Relaxed crystal structures

VMo3N4 (P-6m2), relaxed in r2SCAN:
{"group": "P-6m2", "cell": {"a": 5.671, "c": 2.784}, "sites": [["V", "1a", 0, 0, 0], ["Mo", "3j", 0.4986, 0.5014, 0], ["N", "3k", 0.162, 0.838, 0.5], ["N", "1f", "2/3", "1/3", 0.5]]}

Cr3WN4 (P-6m2), relaxed in r2SCAN:
{"group": "P-6m2", "cell": {"a": 5.571, "c": 2.682}, "sites": [["W", "1a", 0, 0, 0], ["Cr", "3j", 0.5051, 0.4949, 0], ["N", "3k", 0.1683, 0.8317, 0.5], ["N", "1f", "2/3", "1/3", 0.5]]}

TiMo3N4 (P-3m1), relaxed in r2SCAN:
{"group": "P-3m1", "cell": {"a": 2.849, "c": 11.252}, "sites": [["Ti", "1a", 0, 0, 0], ["Mo", "1b", 0, 0, 0.5], ["Mo", "2c", 0, 0, 0.2466], ["N", "2d", "1/3", "2/3", 0.1241], ["N", "2d", "1/3", "2/3", 0.3683]]}

Mo3TcN4 (P63mc), relaxed in r2SCAN:
{"group": "P6_3mc", "cell": {"a": 5.71, "c": 5.642}, "sites": [["Tc", "2a", 0, 0, 0], ["Mo", "6c", 0.4856, 0.5144, -0.0183], ["N", "2b", "1/3", "2/3", 0.2609], ["N", "6c", 0.1689, 0.8311, 0.725]]}

NbMo3N4 (P63mc), relaxed in r2SCAN:
{"group": "P6_3mc", "cell": {"a": 5.77, "c": 5.676}, "sites": [["Nb", "2a", 0, 0, 0], ["Mo", "6c", 0.4881, 0.5119, -0.0002], ["N", "2b", "1/3", "2/3", 0.2719], ["N", "6c", 0.1679, 0.8321, 0.7435]]}

TaNb3N4 (P63/mmc), relaxed in r2SCAN:
{"group": "P6_3/mmc", "cell": {"a": 5.929, "c": 5.592}, "sites": [["Ta", "2d", "1/3", "2/3", 0.75], ["Nb", "6h", 0.166, 0.332, 0.25], ["N", "2a", 0, 0, 0], ["N", "6g", 0.5, 0, 0]]}
